Relaxed structures: Pm-3m HoMg(110) on Fm-3m TaN(100)

3 cells of HoMg(110) on 6 of TaN(100), with [1-11] along [011]; the film is strained by +1.0% and −4.8% in the plane and +0.5% along its normal. The learned potential PET-MAD placed the film on the substrate, for up to three pairs of terminations. DFT then relaxed up to 6 Å on each side of the interface, with the rest of the substrate held and the rest of the film rigid, and the same atoms of each slab alone.

The interface (15 Ho, 15 Mg, 36 N and 36 Ta atoms), relaxed in r2SCAN+rVV10:
102
Lattice="6.2063 0 0 0 9.3095 0 0 0 38.4" pbc="T T F"
N 2.826 3.003 6.905
N 5.929 3.003 6.905
N 2.826 6.106 6.905
N 5.929 6.106 6.905
N 2.826 9.209 6.905
N 5.929 9.209 6.905
Ta 1.272 1.448 7.266
Ta 4.376 1.448 7.266
Ta 1.272 4.551 7.266
Ta 4.376 4.551 7.266
Ta 1.272 7.654 7.266
Ta 4.376 7.654 7.266
Ta 2.865 3.025 9.191
Ta 5.969 3.025 9.191
Ta 2.865 6.128 9.191
Ta 5.969 6.128 9.191
Ta 2.865 9.231 9.191
Ta 5.969 9.231 9.191
N 1.314 1.476 9.442
N 4.418 1.476 9.442
N 1.314 4.58 9.442
N 4.418 4.58 9.442
N 1.314 7.683 9.442
N 4.418 7.683 9.442
N 2.802 3.01 11.446
N 5.905 3.01 11.446
N 2.802 6.114 11.446
N 5.905 6.114 11.446
N 2.802 9.217 11.446
N 5.905 9.217 11.446
Ta 1.259 1.462 11.657
Ta 4.362 1.462 11.657
Ta 1.259 4.565 11.657
Ta 4.362 4.565 11.657
Ta 1.259 7.668 11.657
Ta 4.362 7.668 11.657
Ta 6.053 0.043 13.645
Ta 2.778 3.108 13.65
Ta 5.874 6.123 13.641
Ta 2.96 9.185 13.634
Ta 6.118 3.023 13.671
Ta 3.02 6.195 13.66
N 1.33 7.664 13.835
N 1.446 1.442 13.913
N 4.43 1.552 13.885
N 4.458 4.491 13.905
N 1.35 4.737 13.895
N 4.545 7.785 13.952
N 6.08 0.022 15.917
N 6.079 3.012 15.928
N 2.846 3.136 15.894
N 5.879 6.128 15.851
N 2.941 6.191 15.929
N 2.891 9.161 15.911
Ta 1.526 1.48 16.11
Ta 4.424 1.518 16.119
Ta 1.298 4.732 16.121
Ta 1.268 7.606 16.056
Ta 4.44 4.534 16.157
Ta 4.519 7.776 16.182
Ta 3.012 2.985 18.138
Ta 6.008 3.15 18.138
Ta 6.086 6.189 18.136
Ta 3.005 0.014 18.168
N 1.328 1.496 18.235
Ta 3.082 6.122 18.167
N 1.449 7.752 18.157
Ta 5.919 9.232 18.166
N 1.469 4.615 18.297
N 4.572 1.552 18.425
N 4.539 4.609 18.432
N 4.48 7.687 18.438
Mg 1.425 7.715 20.39
Ho 1.037 1.471 20.588
Mg 4.097 1.573 20.632
Ho 1.755 4.625 20.627
Mg 4.89 4.589 20.602
Ho 4.535 7.718 20.774
Mg 5.692 0.087 23.3
Mg 3.389 6.039 23.294
Ho 0.293 6.242 23.346
Ho 2.581 9.211 23.34
Ho 4.575 3.074 23.399
Mg 1.468 3.05 23.458
Ho 0.403 1.517 26.013
Mg 3.506 1.517 26.013
Ho 2.471 4.62 26.013
Mg 5.574 4.62 26.013
Mg 1.437 7.723 26.013
Ho 4.54 7.723 26.013
Mg 1.444 3.064 28.666
Mg 3.513 6.167 28.666
Mg 5.582 9.27 28.666
Ho 4.542 3.059 28.756
Ho 0.404 6.162 28.756
Ho 2.473 9.265 28.756
Ho 0.416 1.508 31.297
Ho 2.485 4.611 31.297
Ho 4.554 7.714 31.297
Mg 3.522 1.509 31.444
Mg 5.59 4.612 31.444
Mg 1.453 7.715 31.444

The strained slab of Pm-3m HoMg(110) alone (15 Ho and 15 Mg atoms), relaxed in r2SCAN+rVV10:
30
Lattice="6.2063 0 0 0 9.3095 0 0 0 24" pbc="T T F"
Mg 3.398 1.498 6.559
Mg 5.467 4.601 6.559
Mg 1.329 7.704 6.559
Ho 0.295 1.498 6.884
Ho 2.364 4.601 6.884
Ho 4.432 7.704 6.884
Ho 4.432 3.049 9.26
Ho 0.294 6.153 9.26
Ho 2.363 9.256 9.26
Mg 1.329 3.049 9.438
Mg 3.397 6.153 9.438
Mg 5.466 9.256 9.438
Ho 0.29 1.501 12.007
Mg 3.393 1.501 12.007
Ho 2.359 4.604 12.007
Mg 5.462 4.604 12.007
Mg 1.324 7.707 12.007
Ho 4.428 7.707 12.007
Mg 1.331 3.047 14.66
Mg 3.4 6.151 14.66
Mg 5.469 9.254 14.66
Ho 4.429 3.043 14.751
Ho 0.291 6.146 14.751
Ho 2.36 9.249 14.751
Ho 0.304 1.492 17.291
Ho 2.372 4.595 17.291
Ho 4.441 7.698 17.291
Mg 3.409 1.492 17.438
Mg 5.478 4.596 17.438
Mg 1.34 7.699 17.438
